Cu2ZnWO6 (R3)

This crystal was derived from Mg2ZnWO6 (R3; itself a constructed crystal) by replacing Mg by Cu.

How was it computed?
Structure relaxed by r2SCAN in the program VASP. Relaxed separately: PBEsol (VASP) and the machine-learned potential MACE-MPA-0.

Computing times, on virtual CPUs of a shared Intel Xeon server
Method | k-points | One run
r2SCAN (VASP) | 8×8×8 | 5.8 min on 16 CPUs
PBEsol (VASP) | 8×8×8 | 4.1 min on 4 CPUs
TM (VASP) | 8×8×8 | 6.4 min on 12 CPUs
rSCAN (VASP) | 8×8×8 | 8.7 min on 12 CPUs
MACE-MPA-0 | n/a | under 1 s on 1 CPU
One run is the wall time to compute the 10-atom cell from scratch, at fixed geometry with those k-points, plus any analysis of its bands, orbitals and charges, which differs between methods.

A machine-learned potential finds that this structure, once disturbed, distorts and gains at least 57 meV per atom. r2SCAN often misses the gap of magnetic compounds like this one. Bulk Cu2ZnWO6 was computed with parallel spins. At its relaxed geometry under PBEsol, one antiparallel start ends about 40 meV per magnetic atom higher, and no other order was tried.

What does the calculation predict?
Method | Formation energy (eV/atom) | Spin moment per atom (μB) | Volume per atom (Å³)
r2SCAN | −1.459 | 0.20 | 10.57
PBEsol | −1.313 | 0.20 | 10.49
MACE-MPA-0 | n/a | n/a | 11.19

It has no band gap in r2SCAN. Local-orbital PBEsol in the program SIESTA disagrees on the spin moment per atom, giving 0.00 μB.

What is known of its stability?
At 0 K, MACE-MPA-0 finds it unstable against strain.

Where are the atoms?
The crystal is trigonal (R3). Its primitive cell in fractional coordinates:
a, b, c = 5.486, 5.486, 5.486 Å; α, β, γ = 55.92°, 55.92°, 55.92°
O 0.4095 0.8276 0.0928
O 0.8276 0.0928 0.4095
O 0.0928 0.4095 0.8276
O 0.2965 0.9481 0.5798
O 0.9481 0.5798 0.2965
O 0.5798 0.2965 0.9481
Cu 0.004 0.004 0.004
Cu 0.7046 0.7046 0.7046
Zn 0.465 0.465 0.465
W 0.2104 0.2104 0.2104